Relaxed point defects in CdAlSbS (Cc)

Each is one defect in a periodic cell, named by the atoms that it adds and removes. Nearby atoms may have rearranged, and its site needn't be the most stable one. Unless it was free, the lattice is the bulk crystal's, which may come from another functional.

One interstitial Sb atom (Al12Cd12S12Sb13, charge -3), relaxed in r2SCAN+rVV10:
49
Lattice="-4.0793 -8.5265 5.8233 4.0793 -8.5265 -5.8233 8.65 -4.2633 5.9392" pbc="T T T"
Sb 4.478 -9.726 -4.522
Cd 2.183 -9.6 -2.992
Al 2.255 -5.288 -2.956
Al 6.502 -9.477 -2.863
S 6.241 -7.637 -1.512
S 2.084 -11.713 -1.44
Sb 6.455 -11.623 -1.397
Sb 2.321 -7.386 -1.428
S 2.095 -3.792 -1.289
Al 0.181 -3.383 -0.147
Al 8.622 -11.859 0.042
Cd -0.022 -7.467 0.034
Al 4.515 -7.419 0.028
Al 0.3 -11.777 0.079
Cd 4.228 -11.693 0.198
Sb 4.525 -14.205 1.351
S 4.438 -9.294 1.421
S -0.116 -5.107 1.383
S 0.071 -13.627 1.522
S 8.521 -13.637 1.533
Sb 8.747 -9.764 1.543
Sb 0.438 -9.683 1.578
Sb 4.529 -5.28 1.585
S 4.432 -17.816 1.902
Cd 2.088 -5.325 2.806
Al 6.995 -5.069 2.846
Al 6.627 -13.755 2.907
Al 2.633 -9.306 2.863
Cd 2.372 -13.785 3.038
Cd 6.481 -9.644 3.095
Cd 6.708 -18.214 3.201
Cd -0.93 -9.963 4.038
S 2.164 -7.535 4.295
S 6.533 -11.949 4.398
Sb 2.809 -11.411 4.363
Sb 6.695 -7.226 4.354
Sb -1.852 -6.855 4.375
Sb 6.869 -15.807 4.507
S 6.405 -3.377 4.534
Al 0.243 -8.104 5.633
Cd 4.467 -16.119 5.756
Cd 4.316 -7.206 5.754
Cd 8.59 -20.102 5.961
Cd 0.567 -11.383 6.012
Al 4.84 -12.019 6.057
S 3.544 -13.903 6.41
Sb 4.614 -9.55 7.134
Sb 5.569 -12.984 8.555
Al 6.665 -9.118 8.701

One interstitial Sb atom (Al12Cd12S12Sb13, charge +2, atomic moments summing to 0.5 μB), loosely relaxed in r2SCAN+rVV10:
49
Lattice="-4.0793 -8.5265 5.8233 4.0793 -8.5265 -5.8233 8.65 -4.2633 5.9392" pbc="T T T"
Sb 4.514 -9.799 -4.321
Al 2.31 -5.346 -3.029
Cd 2.061 -9.844 -2.873
Al 6.64 -9.344 -2.783
S 1.893 -3.565 -1.643
S 2.264 -12.041 -1.453
Sb 6.699 -11.613 -1.51
Sb 2.443 -7.479 -1.539
S 6.385 -7.614 -1.289
Al 0.405 -11.975 -0.043
Al 8.769 -11.992 0.042
Cd 4.443 -11.363 0.023
Al 4.511 -7.676 0.014
Cd 0.181 -7.522 -0.009
Al 0.239 -3.489 -0.02
Cd 0.044 -15.989 0.064
S 0.127 -13.762 1.445
S 0.139 -5.299 1.429
S 8.57 -13.768 1.546
Sb 4.561 -13.627 1.518
Sb 0.41 -9.831 1.455
Sb 8.814 -9.838 1.474
Sb 4.676 -5.589 1.543
S 4.339 -9.317 1.643
S 4.421 -17.026 2.025
Cd 2.247 -14.078 2.943
Cd 2.288 -5.407 2.923
Al -1.672 -5.29 2.87
Al 6.729 -13.813 2.992
Al 2.459 -9.446 3.032
Cd 6.596 -9.812 3.062
Al 6.805 -5.371 3.066
Sb 6.932 -16.066 4.365
Sb 2.693 -11.724 4.391
S 2.214 -7.596 4.446
Sb -1.732 -7.481 4.364
S 6.629 -12.041 4.524
Sb 6.714 -7.503 4.542
S 6.578 -3.556 4.511
Cd -1.202 -10.14 5.745
Cd 4.597 -16.023 5.873
Al 4.805 -11.957 5.942
Cd 4.359 -7.398 5.918
Al 0.402 -7.274 5.911
Sb 1.038 -11.487 6.589
S 4.499 -13.786 7.353
Sb 4.799 -9.719 7.365
Cd 6.682 -14.1 8.708
Cd 2.375 -9.971 8.74

One interstitial Sb atom (Al12Cd12S12Sb13, charge -2, atomic moments summing to 0.4 μB), relaxed in r2SCAN+rVV10:
49
Lattice="-4.0793 -8.5265 5.8233 4.0793 -8.5265 -5.8233 8.65 -4.2633 5.9392" pbc="T T T"
Sb 4.414 -9.711 -4.476
Cd 2.128 -9.594 -2.942
Al 6.483 -9.453 -2.9
Al 2.308 -5.248 -2.899
S 6.266 -7.637 -1.51
S 2.067 -11.748 -1.445
Sb 6.504 -11.581 -1.405
Sb 2.338 -7.368 -1.394
S 2.18 -3.696 -1.234
Al 0.219 -3.359 -0.102
Al 0.265 -11.801 0.057
Al 8.655 -11.82 0.066
Cd 4.234 -11.695 0.116
Al 4.536 -7.492 0.052
Sb 4.537 -14.138 1.401
S 4.438 -9.368 1.44
S -0.08 -5.103 1.415
S 0.077 -13.63 1.513
S 8.528 -13.617 1.536
Sb 0.47 -9.635 1.475
Sb 8.797 -9.737 1.592
Sb 4.549 -5.427 1.684
Al 6.656 -13.744 2.926
Al 2.61 -9.31 2.858
Cd 2.099 -5.309 2.855
Al 7.005 -5.09 2.889
Cd 2.338 -13.802 3.042
Cd 6.584 -18.207 3.087
Cd 6.489 -9.65 3.075
Cd -0.885 -9.889 3.887
S 2.218 -7.529 4.319
S 6.49 -11.935 4.395
Sb 2.698 -11.414 4.365
Sb 6.749 -7.258 4.372
Sb -1.85 -6.923 4.417
Sb 6.834 -15.842 4.464
S 6.4 -3.345 4.503
Al 0.336 -7.866 5.684
Cd 4.471 -16.106 5.792
Cd 4.395 -7.201 5.793
Cd 8.595 -11.644 5.942
Cd 8.547 -20.12 5.965
Al 4.779 -11.979 6.022
Cd 0.484 -11.652 6.005
S 3.547 -13.886 6.436
Sb 4.614 -9.56 7.16
S 0.257 -9.399 7.482
Sb 5.542 -12.996 8.525
Al 6.69 -9.178 8.717

One interstitial Cd atom (Al12Cd13S12Sb12, charge +2), loosely relaxed in r2SCAN+rVV10:
49
Lattice="-4.0793 -8.5265 5.8233 4.0793 -8.5265 -5.8233 8.65 -4.2633 5.9392" pbc="T T T"
Sb 4.372 -9.623 -4.399
Al 6.54 -9.39 -2.975
Al 2.307 -4.993 -3.025
Sb 2.161 -7.221 -1.679
S 2.081 -11.83 -1.494
Sb 6.571 -11.545 -1.509
S 6.255 -7.585 -1.526
S 2.137 -3.295 -1.459
Al 4.295 -7.525 -0.248
Al 0.243 -11.829 -0.066
Al 8.639 -11.85 0.024
Cd 4.28 -11.631 -0.023
Al 0.368 -3.286 0.032
Cd 0.17 -7.399 0.201
S 4.153 -9.311 1.253
Sb 4.562 -13.929 1.44
S 0.056 -13.625 1.404
Sb 4.584 -5.449 1.427
S 8.5 -13.646 1.499
Sb 0.321 -9.758 1.502
Sb 8.764 -9.601 1.457
S 0.1 -5.094 1.467
Cd 6.291 -8.008 1.929
Cd 6.449 -18.24 2.941
Cd 2.242 -13.888 2.877
Cd -2.001 -9.569 2.933
Al 2.483 -9.43 2.905
Al -1.763 -5.114 2.891
Cd 10.693 -13.931 2.969
Al 6.667 -13.758 2.953
Cd 2.292 -5.393 2.959
Al 6.703 -5.117 2.99
Cd 7.341 -9.937 3.812
Sb 2.615 -11.592 4.343
S 2.243 -7.615 4.349
Sb 6.734 -15.934 4.394
Sb -1.73 -7.258 4.355
S 6.443 -3.347 4.461
S 6.565 -12.141 4.649
Sb 6.744 -7.239 4.624
Cd 4.392 -15.72 5.767
Cd 0.307 -11.581 5.788
Al 0.411 -7.565 5.813
Cd 8.666 -20.11 5.888
Al 4.658 -11.832 5.93
Cd 4.287 -7.392 5.943
S 0.226 -9.39 7.253
S 4.458 -13.64 7.397
Sb 4.737 -9.679 7.374

One interstitial Al atom (Al13Cd12S12Sb12, charge +3), loosely relaxed in r2SCAN+rVV10:
49
Lattice="-4.0793 -8.5265 5.8233 4.0793 -8.5265 -5.8233 8.65 -4.2633 5.9392" pbc="T T T"
Sb 4.391 -9.723 -4.335
Cd 2.079 -9.757 -2.888
Al 6.522 -9.413 -2.88
Al 2.314 -5.207 -2.873
Sb 2.379 -7.408 -1.489
S 2.12 -11.937 -1.422
Sb 6.622 -11.531 -1.392
S 6.307 -7.589 -1.45
S 2.125 -3.489 -1.321
Al 0.315 -11.976 -0.005
Cd 4.307 -11.612 0.036
Al 4.494 -7.552 0.021
Cd -0.003 -15.944 0.064
Al 8.749 -11.844 0.063
Cd 0.219 -7.25 0.11
Al 0.264 -3.358 0.072
Sb 4.559 -13.916 1.508
S 0.053 -13.715 1.484
S 8.585 -13.637 1.538
Sb 0.274 -9.776 1.477
S 4.23 -9.37 1.468
Sb 4.648 -5.431 1.515
Sb 8.841 -9.721 1.576
S 0.083 -5.139 1.555
Cd 6.452 -9.467 2.843
Cd 6.422 -18.364 2.899
Al 6.728 -13.695 2.889
Al -1.793 -5.2 2.917
Cd 2.246 -13.913 2.95
Al 2.493 -9.318 2.987
Cd 2.32 -5.304 2.98
Al 6.733 -5.217 3.059
Cd -1.837 -9.766 3.345
Sb 2.381 -11.532 4.324
Sb 6.819 -15.903 4.398
S 2.229 -7.539 4.397
Sb -1.759 -7.305 4.432
Sb 6.791 -7.349 4.518
S 6.525 -3.372 4.463
S 6.494 -12.024 4.613
Cd 4.33 -16.056 5.835
Al 4.458 -11.659 5.854
Al 0.415 -7.543 5.873
Cd 4.395 -7.263 5.863
Cd 0.213 -11.601 5.99
Al 6.634 -13.845 6.08
S 4.548 -13.613 7.177
S 0.208 -9.347 7.34
Sb 4.701 -9.56 7.365

Cd in place of one S atom (Al12Cd13S11Sb12, charge -2), loosely relaxed in r2SCAN+rVV10:
48
Lattice="-4.0793 -8.5265 5.8233 4.0793 -8.5265 -5.8233 8.65 -4.2633 5.9392" pbc="T T T"
Sb 4.395 -9.233 -4.547
Cd 2.173 -9.455 -2.988
Al 6.478 -9.493 -2.962
Al 2.066 -5.146 -2.534
S 2.118 -11.808 -1.723
Sb 6.572 -11.65 -1.463
S 6.44 -7.88 -1.232
Sb 2.233 -7.387 -1.194
S 1.886 -3.274 -1.177
Cd 4.184 -11.692 -0.075
Al 8.762 -11.833 0.014
Al 4.514 -7.668 0.05
Cd -0.071 -7.542 0.246
Al 0.068 -3.066 0.175
Cd 0.774 -14.94 0.373
Sb 4.676 -13.938 1.442
Sb 0.225 -10.104 1.391
Sb 4.571 -5.459 1.435
S 0.071 -5.039 1.435
S 8.615 -13.652 1.483
S 4.237 -9.498 1.468
Sb 8.758 -9.787 1.675
Cd 0.124 -13.012 2.202
Cd 2.317 -14.502 2.797
Al -1.747 -5.186 2.816
Al 6.775 -13.625 2.909
Al 2.379 -9.633 2.886
Cd 2.271 -5.468 2.93
Cd 6.435 -18.228 3.014
Cd -2.03 -9.768 2.97
Cd 6.376 -9.705 3.013
Al 6.63 -5.141 3.011
Sb 2.567 -11.862 4.243
Sb -1.597 -7.361 4.245
Sb 6.685 -15.81 4.326
S 2.295 -7.769 4.305
Sb 6.704 -7.332 4.43
S 6.512 -11.921 4.52
S 6.514 -3.365 4.451
Al 8.889 -16.566 5.528
Cd 0.245 -11.666 5.74
Al 0.498 -7.599 5.795
Al 4.605 -11.896 5.891
Cd 4.406 -7.404 5.893
Cd 4.576 -15.971 6.076
S 0.213 -9.434 7.246
Sb 4.692 -9.727 7.347
S 4.432 -13.672 7.413

Cd in place of one S atom (Al12Cd13S11Sb12, charge -4), loosely relaxed in r2SCAN+rVV10:
48
Lattice="-4.0793 -8.5265 5.8233 4.0793 -8.5265 -5.8233 8.65 -4.2633 5.9392" pbc="T T T"
Sb 4.546 -9.561 -4.677
Cd 2.379 -9.55 -2.95
Al 6.481 -9.45 -2.926
S 2.035 -11.73 -1.669
Sb 2.36 -7.115 -1.66
Sb 6.372 -11.597 -1.397
S 2.126 -3.417 -1.389
S 6.314 -7.794 -1.281
Cd 0.166 -7.365 -0.058
Cd 4 -11.744 0.037
Al 4.33 -7.713 -0.045
Al 0.339 -3.318 -0.009
Al 8.515 -11.791 0.091
Al 0.107 -11.944 0.287
Cd 1.289 -14.246 0.501
Cd 11.689 -11.439 0.667
Sb 4.515 -5.536 1.428
S 0.11 -5.124 1.436
S 8.555 -13.641 1.519
Sb 0.233 -9.589 1.542
S 4.158 -9.468 1.499
Sb 4.437 -13.908 1.714
Sb 8.985 -9.804 1.746
Al -0.836 -13.573 2.283
Cd 6.459 -9.705 2.838
Al -1.666 -5.102 2.929
Al 6.715 -13.622 2.973
Al 2.38 -9.449 3.025
Cd 2.274 -5.426 3.011
Al 6.604 -5.274 2.965
Cd -2.048 -9.74 3.115
Cd 6.55 -18.1 3.168
Cd 1.802 -14.012 3.171
S 6.173 -3.435 4.286
Sb 6.79 -7.418 4.445
Sb -1.614 -7.294 4.386
Sb 6.735 -15.724 4.546
S 6.497 -11.871 4.538
Sb 2.543 -11.618 4.479
S 2.348 -7.639 4.529
Cd 0.157 -11.624 5.892
Cd 4.436 -16.104 6.016
Al 4.666 -11.872 5.981
Al 0.47 -7.508 5.955
Cd 4.548 -7.406 6.023
S 4.431 -13.697 7.439
S 0.279 -9.371 7.405
Sb 4.776 -9.739 7.484

Cd in place of one S atom (Al12Cd13S11Sb12, charge -1, atomic moments summing to 0.4 μB), loosely relaxed in r2SCAN+rVV10:
48
Lattice="-4.0793 -8.5265 5.8233 4.0793 -8.5265 -5.8233 8.65 -4.2633 5.9392" pbc="T T T"
Sb 4.389 -9.188 -4.531
Cd 2.125 -9.45 -3.019
Al 6.469 -9.485 -2.947
Al 2.124 -5.196 -2.492
S 2.187 -11.804 -1.752
Sb 6.594 -11.64 -1.461
S 6.421 -7.839 -1.25
Sb 2.222 -7.44 -1.16
S 1.894 -3.275 -1.196
Al 0.343 -12.205 -0.426
Cd 4.23 -11.692 -0.057
Al 8.775 -11.845 0.018
Al 4.512 -7.683 0.079
Cd -0.127 -7.461 0.22
Al 0.08 -3.027 0.154
Cd 0.732 -14.924 0.334
Sb 4.616 -14.002 1.403
Sb 0.244 -10.052 1.357
S 0.08 -5.003 1.423
S 8.553 -13.671 1.481
S 4.288 -9.519 1.5
Sb 4.564 -5.475 1.455
Sb 8.831 -9.802 1.675
Cd 0.126 -12.906 2.186
Al -1.741 -5.195 2.789
Cd 2.363 -14.351 2.949
Al 6.72 -13.704 2.919
Cd -2.046 -9.792 2.932
Al 2.399 -9.604 2.865
Cd 2.261 -5.459 2.938
Cd 6.431 -18.286 3
Cd 6.451 -9.699 3.031
Al 6.639 -5.152 3.011
Sb -1.628 -7.382 4.21
Sb 6.714 -15.89 4.339
Sb 2.504 -11.788 4.303
S 2.279 -7.764 4.302
Sb 6.7 -7.327 4.446
S 6.477 -11.958 4.478
S 6.542 -3.386 4.469
Cd 0.184 -11.678 5.804
Al 0.462 -7.66 5.758
Al 4.604 -11.921 5.88
Cd 4.393 -7.419 5.895
Cd 4.572 -16 6.063
Sb 4.689 -9.753 7.336
S 0.198 -9.448 7.26
S 4.421 -13.704 7.38

Cd in place of one S atom (Al12Cd13S11Sb12, charge -3, atomic moments summing to 0.4 μB), loosely relaxed in r2SCAN+rVV10:
48
Lattice="-4.0793 -8.5265 5.8233 4.0793 -8.5265 -5.8233 8.65 -4.2633 5.9392" pbc="T T T"
Sb 4.624 -9.625 -4.731
Cd 2.324 -9.515 -3.2
Al 6.494 -9.422 -2.908
S 2.191 -11.657 -1.794
Sb 2.328 -7.377 -1.481
Sb 6.421 -11.557 -1.382
S 2.172 -3.484 -1.445
S 6.362 -7.751 -1.268
Al 0.418 -11.779 -0.206
Al 4.424 -7.73 0.025
Al 0.375 -3.412 -0.013
Al 8.582 -11.774 0.058
Cd 4.073 -11.702 0.065
Cd 0.057 -7.474 0.05
Cd 1.018 -14.082 0.631
Cd 11.646 -11.521 0.722
Sb 4.523 -5.526 1.444
S 0.132 -5.204 1.45
S 8.506 -13.63 1.473
Sb 0.237 -9.754 1.555
S 4.226 -9.462 1.568
Sb 4.305 -13.898 1.711
Sb 9.005 -9.769 1.725
Al -1.086 -13.867 2.706
Al 6.633 -13.597 2.914
Cd 6.516 -9.672 2.918
Al 6.641 -5.259 2.946
Al -1.67 -5.152 2.919
Al 2.389 -9.442 3.026
Cd 2.289 -5.39 3.033
Cd 6.554 -18.103 3.087
Cd -2.04 -9.683 3.158
Cd 1.716 -13.945 3.263
S 6.22 -3.408 4.254
Sb 6.767 -15.716 4.445
S 6.502 -11.866 4.511
Sb 2.553 -11.577 4.515
S 2.263 -7.611 4.507
Sb 6.819 -7.375 4.47
Sb -1.796 -7.246 4.509
Cd 0.172 -11.612 5.921
Al 0.386 -7.494 5.944
Cd 4.502 -7.395 5.945
Cd 4.524 -16.039 6.026
Al 4.686 -11.86 5.977
S 4.468 -13.69 7.422
Sb 4.794 -9.703 7.431
S 0.266 -9.356 7.395

Cd in place of one Sb atom (Al12Cd13S12Sb11, charge -3), relaxed in r2SCAN+rVV10:
48
Lattice="-4.0793 -8.5265 5.8233 4.0793 -8.5265 -5.8233 8.65 -4.2633 5.9392" pbc="T T T"
Sb 4.108 -9.533 -4.051
Al 6.472 -9.372 -2.91
Al 2.281 -5.299 -2.655
Cd 2.951 -7.561 -1.729
Sb 6.591 -11.55 -1.467
S 2.175 -11.957 -1.433
S 2.045 -3.29 -1.375
S 6.537 -7.676 -1.311
Al 0.361 -11.755 -0.012
Al 8.718 -11.814 0.007
Cd 4.322 -11.707 0.073
Al 4.605 -7.923 0.099
Cd 0.056 -15.829 0.156
Al 0.267 -3.132 0.188
Sb 0.424 -9.374 1.141
S 8.26 -13.707 1.26
S 0.01 -13.507 1.414
Sb 4.378 -14.057 1.524
Sb 4.589 -5.628 1.488
Sb 8.881 -9.751 1.605
S 0.104 -5.004 1.584
S 4.435 -9.591 1.741
Cd -1.757 -9.711 2.798
Al 6.578 -13.738 2.897
Al 2.388 -9.514 2.877
Al -1.738 -5.192 2.936
Cd 6.508 -18.191 2.976
Cd 2.032 -13.996 3.037
Cd 2.301 -5.415 2.995
Al 6.711 -5.202 2.972
Cd 6.641 -9.727 3.18
Cd 9.86 -13.753 3.516
Sb -1.807 -7.414 4.34
Sb 6.857 -15.853 4.404
S 6.43 -12.023 4.434
Sb 2.427 -11.631 4.427
S 2.19 -7.707 4.396
S 6.508 -3.371 4.427
Sb 6.833 -7.31 4.51
Cd 9.104 -11.081 5.28
Al 0.338 -7.654 5.825
Cd 4.414 -7.449 5.8
Al 4.624 -11.9 5.858
Cd 0.127 -11.787 5.918
Cd 4.608 -15.957 5.973
Sb 4.764 -9.731 7.332
S 0.19 -9.459 7.309
S 4.492 -13.681 7.357

Cd in place of one Sb atom (Al12Cd13S12Sb11, charge -2, atomic moments summing to 0.4 μB), relaxed in r2SCAN+rVV10:
48
Lattice="-4.0793 -8.5265 5.8233 4.0793 -8.5265 -5.8233 8.65 -4.2633 5.9392" pbc="T T T"
Sb 4.111 -9.544 -4.058
Al 6.47 -9.369 -2.879
Al 2.334 -5.184 -2.813
Cd 2.852 -7.315 -1.586
S 2.185 -11.96 -1.46
Sb 6.586 -11.578 -1.485
S 2.013 -3.296 -1.357
S 6.525 -7.642 -1.336
Al 0.36 -11.819 -0.042
Al 8.709 -11.79 0.018
Cd 0.016 -15.889 0.089
Cd 4.335 -11.69 0.078
Al 4.613 -7.881 0.079
Al 0.221 -3.171 0.189
S 8.376 -13.656 1.356
S 0.046 -13.575 1.397
Sb 0.372 -9.602 1.366
S 0.075 -5.138 1.426
Sb 4.442 -14.037 1.516
Sb 4.591 -5.606 1.492
Sb 8.853 -9.688 1.577
S 4.437 -9.561 1.708
Al 6.631 -13.713 2.904
Cd -1.897 -9.7 2.921
Al 2.457 -9.5 2.945
Cd 2.245 -5.412 2.908
Al -1.73 -5.198 2.865
Cd 6.476 -18.153 2.957
Cd 2.108 -13.96 3.012
Al 6.696 -5.159 2.981
Cd 6.625 -9.657 3.166
Cd 10.185 -13.79 3.432
Sb 6.858 -15.832 4.405
S 6.424 -11.964 4.418
S 2.201 -7.67 4.397
Sb -1.791 -7.36 4.357
S 6.495 -3.324 4.426
Sb 2.443 -11.628 4.46
Sb 6.803 -7.262 4.517
Cd 8.962 -11.823 5.349
Al 0.353 -7.64 5.83
Cd 4.402 -7.385 5.828
Cd 4.59 -15.898 5.945
Al 4.628 -11.875 5.891
Cd 0.12 -11.775 5.919
Sb 4.741 -9.693 7.327
S 0.157 -9.447 7.301
S 4.488 -13.658 7.378

Al in place of one S atom (Al13Cd12S11Sb12, charge +3), relaxed in r2SCAN+rVV10:
48
Lattice="-4.0793 -8.5265 5.8233 4.0793 -8.5265 -5.8233 8.65 -4.2633 5.9392" pbc="T T T"
Sb 4.462 -9.513 -4.404
Al 6.565 -9.467 -2.859
Al 1.997 -5.288 -2.44
S 2.23 -11.865 -1.622
Sb 6.62 -11.621 -1.406
S 6.405 -7.739 -1.292
Sb 2.389 -7.552 -1.349
S 2.081 -3.317 -1.337
Al 0.356 -11.548 -0.432
Cd 0.148 -15.687 -0.017
Al 8.763 -11.93 0.034
Cd 4.299 -11.636 0.034
Al 4.557 -7.63 0.119
Cd 0.008 -7.384 0.086
Al 0.248 -3.243 0.089
Sb 4.525 -14.01 1.405
S 0.12 -5.123 1.447
S 8.523 -13.709 1.509
Sb 0.261 -9.815 1.47
S 4.32 -9.475 1.519
Sb 4.541 -5.476 1.549
Sb 8.81 -9.728 1.601
Al -1.737 -5.216 2.818
Cd 6.498 -18.337 2.908
Cd 10.742 -13.93 2.854
Al 6.646 -13.623 2.871
Al 2.459 -9.508 2.904
Cd 2.239 -5.457 3.026
Al 6.702 -5.183 2.969
Cd 6.341 -9.605 3.166
Cd 2.539 -14.055 3.253
Sb 6.649 -15.902 4.304
Sb -1.656 -7.344 4.312
S 6.527 -11.91 4.425
Sb 2.453 -11.618 4.427
S 2.255 -7.713 4.373
Sb 6.804 -7.284 4.496
S 6.535 -3.398 4.468
Al 0.445 -7.69 5.825
Cd 4.415 -7.413 5.846
Al 4.646 -11.842 5.85
Cd 4.447 -15.849 6.021
Cd 0.193 -11.681 5.963
Al 7.267 -17.707 6.469
S 4.462 -13.645 7.342
Sb 4.749 -9.701 7.325
S 0.229 -9.442 7.336
Cd 6.56 -13.945 8.873

Al in place of one S atom (Al13Cd12S11Sb12, charge -1), relaxed in r2SCAN+rVV10:
48
Lattice="-4.0793 -8.5265 5.8233 4.0793 -8.5265 -5.8233 8.65 -4.2633 5.9392" pbc="T T T"
Sb 4.388 -9.257 -4.49
Cd 2.135 -9.489 -2.947
Al 6.507 -9.417 -2.938
Al 2.042 -5.126 -2.645
S 2.154 -11.831 -1.651
Sb 6.599 -11.601 -1.483
S 6.424 -7.729 -1.315
Sb 2.263 -7.349 -1.22
S 1.943 -3.276 -1.235
Al 8.753 -11.82 0.032
Cd 4.263 -11.656 -0.026
Cd 0.328 -15.146 0.061
Al 4.541 -7.632 0.054
Al 0.129 -3.085 0.149
Cd -0.006 -7.819 0.185
Sb 4.626 -13.956 1.432
S 0.109 -5.041 1.407
S 8.58 -13.648 1.497
Sb 0.275 -10.352 1.516
S 4.271 -9.467 1.478
Sb 4.597 -5.45 1.482
Sb 8.677 -9.761 1.656
Al 0.109 -13.231 1.999
Al -1.684 -5.148 2.803
Cd 6.416 -18.248 2.95
Cd 2.309 -14.147 2.899
Al 6.732 -13.66 2.909
Al 2.454 -9.653 2.926
Cd 2.26 -5.426 2.915
Cd -2.018 -9.736 2.964
Al 6.675 -5.139 3.037
Cd 6.374 -9.696 3.115
Sb -1.627 -7.334 4.235
Sb 6.66 -15.854 4.305
S 2.241 -7.746 4.28
Sb 2.654 -11.755 4.43
S 6.543 -11.965 4.543
Sb 6.706 -7.306 4.486
S 6.545 -3.335 4.483
Al 8.872 -16.572 5.473
Cd 0.242 -11.686 5.771
Al 0.463 -7.606 5.79
Cd 4.359 -7.393 5.886
Cd 4.528 -15.957 6.037
Al 4.699 -11.867 5.994
S 0.199 -9.433 7.231
S 4.467 -13.684 7.437
Sb 4.736 -9.679 7.392

Al in place of one S atom (Al13Cd12S11Sb12, charge -3), loosely relaxed in r2SCAN+rVV10:
48
Lattice="-4.0793 -8.5265 5.8233 4.0793 -8.5265 -5.8233 8.65 -4.2633 5.9392" pbc="T T T"
Sb 4.547 -9.682 -4.501
Cd 2.238 -9.443 -3.087
Al 6.58 -9.493 -2.891
Al 2.383 -5.054 -2.867
S 2.183 -11.708 -1.703
Sb 6.54 -11.636 -1.391
Sb 2.293 -7.283 -1.437
S 6.421 -7.811 -1.279
S 2.054 -3.325 -1.319
Al 0.437 -11.803 -0.144
Cd 4.161 -11.686 0.014
Al 4.453 -7.684 -0.034
Al 8.707 -11.829 0.063
Cd 0.032 -7.397 0.079
Al 0.24 -3.369 0.083
Al 0.151 -13.712 1.347
Sb 4.548 -5.511 1.409
S 8.595 -13.657 1.497
Sb 0.261 -9.705 1.486
S 4.212 -9.447 1.482
S 0.089 -5.179 1.517
Sb 4.553 -13.914 1.575
Sb 8.787 -9.769 1.667
Cd 2.071 -14.236 2.912
Al 6.73 -13.622 2.932
Al 6.653 -5.276 2.923
Cd 6.386 -9.694 2.955
Al 2.392 -9.495 2.973
Cd 2.31 -5.452 3.003
Al -1.725 -5.184 2.971
Cd 6.562 -18.114 3.109
Cd -1.961 -9.575 3.082
Sb 2.578 -11.729 4.322
S 6.327 -3.445 4.284
Sb 6.821 -15.73 4.451
S 6.5 -11.876 4.501
S 2.267 -7.678 4.456
Sb 6.767 -7.384 4.467
Sb -1.817 -7.257 4.55
Cd 0.28 -11.629 5.825
Al 4.633 -11.86 5.922
Al 0.405 -7.543 5.903
Cd 4.456 -7.416 5.946
Cd 8.277 -20.088 6.033
Cd 4.58 -15.99 6.016
S 4.475 -13.672 7.411
Sb 4.776 -9.724 7.419
S 0.301 -9.399 7.355

Al in place of one S atom (Al13Cd12S11Sb12, charge -2, atomic moments summing to 0.4 μB), loosely relaxed in r2SCAN+rVV10:
48
Lattice="-4.0793 -8.5265 5.8233 4.0793 -8.5265 -5.8233 8.65 -4.2633 5.9392" pbc="T T T"
Sb 4.317 -9.154 -4.448
Al 6.468 -9.44 -2.953
Cd 2.09 -9.39 -2.834
Al 2.07 -5.229 -2.473
S 2.099 -11.823 -1.641
Sb 6.605 -11.587 -1.442
S 6.359 -7.764 -1.313
S 1.929 -3.241 -1.218
Sb 1.961 -7.409 -0.938
Cd 4.215 -11.712 -0.061
Al 8.805 -11.818 -0.001
Al 4.414 -7.663 0.012
Al 0.113 -2.958 0.146
Cd 0.664 -15 0.368
Sb 4.641 -14.027 1.368
S 8.62 -13.664 1.432
Sb 4.589 -5.477 1.426
Sb 0.308 -10.413 1.484
S 4.284 -9.511 1.456
S 0.169 -4.776 1.538
Sb 8.829 -9.753 1.622
Al 0.101 -13.101 2.166
Al 6.756 -13.69 2.811
Al -1.685 -5.113 2.792
Cd 6.451 -18.289 2.914
Cd 2.338 -14.195 2.866
Cd -1.994 -9.725 2.896
Al 2.469 -9.718 2.898
Cd 6.452 -9.723 2.963
Cd 2.339 -5.426 2.977
Al 6.677 -5.172 2.962
Sb 6.673 -15.875 4.238
S 2.257 -7.802 4.246
Sb -1.638 -7.328 4.213
S 6.536 -11.971 4.337
Sb 2.682 -11.808 4.428
Sb 6.747 -7.346 4.401
S 6.539 -3.386 4.397
Al 8.835 -16.612 5.515
Cd 0.24 -11.696 5.74
Al 0.457 -7.668 5.731
Cd 4.413 -7.41 5.819
Al 4.821 -11.897 5.92
Cd 4.534 -15.977 5.964
Cd 8.182 -11.819 6.593
S 0.176 -9.462 7.214
Sb 4.764 -9.7 7.323
S 4.489 -13.708 7.371

Al in place of one Sb atom (Al13Cd12S12Sb11, charge -1, atomic moments summing to 0.4 μB), relaxed in r2SCAN+rVV10:
48
Lattice="-4.0793 -8.5265 5.8233 4.0793 -8.5265 -5.8233 8.65 -4.2633 5.9392" pbc="T T T"
Sb 4.224 -9.622 -4.17
Al 6.509 -9.411 -2.874
Al 2.334 -5.203 -2.795
S 2.131 -11.924 -1.464
Sb 6.602 -11.604 -1.453
Al 2.613 -7.304 -1.476
S 6.456 -7.642 -1.37
S 2.038 -3.306 -1.39
Al 0.31 -11.852 -0.009
Al 4.551 -7.743 0.014
Cd 0.023 -15.892 0.076
Al 8.728 -11.836 0.063
Cd 4.307 -11.663 0.051
Al 0.219 -3.251 0.105
Sb 0.35 -9.654 1.42
S 0.065 -5.178 1.401
Sb 4.501 -14.01 1.49
S 8.477 -13.675 1.482
S 0.055 -13.621 1.451
Sb 4.578 -5.532 1.476
Sb 8.859 -9.715 1.59
S 4.382 -9.484 1.589
Al 6.652 -13.723 2.935
Cd -1.963 -9.665 2.914
Al 2.476 -9.463 2.937
Cd 2.237 -5.408 2.904
Al -1.75 -5.194 2.863
Cd 6.483 -18.176 2.996
Cd 2.191 -13.94 2.988
Al 6.689 -5.166 2.981
Cd 6.556 -9.653 3.07
Cd 10.453 -13.781 3.333
Sb 6.812 -15.848 4.44
S 6.455 -11.936 4.421
Sb 2.48 -11.607 4.43
S 2.231 -7.647 4.399
Sb -1.771 -7.341 4.37
S 6.498 -3.352 4.448
Sb 6.774 -7.296 4.482
Cd 8.872 -11.821 5.522
Al 0.382 -7.629 5.832
Al 4.641 -11.873 5.892
Cd 0.157 -11.705 5.894
Cd 4.417 -7.381 5.878
Cd 4.527 -15.929 5.954
Sb 4.727 -9.705 7.343
S 0.189 -9.432 7.311
S 4.47 -13.67 7.368
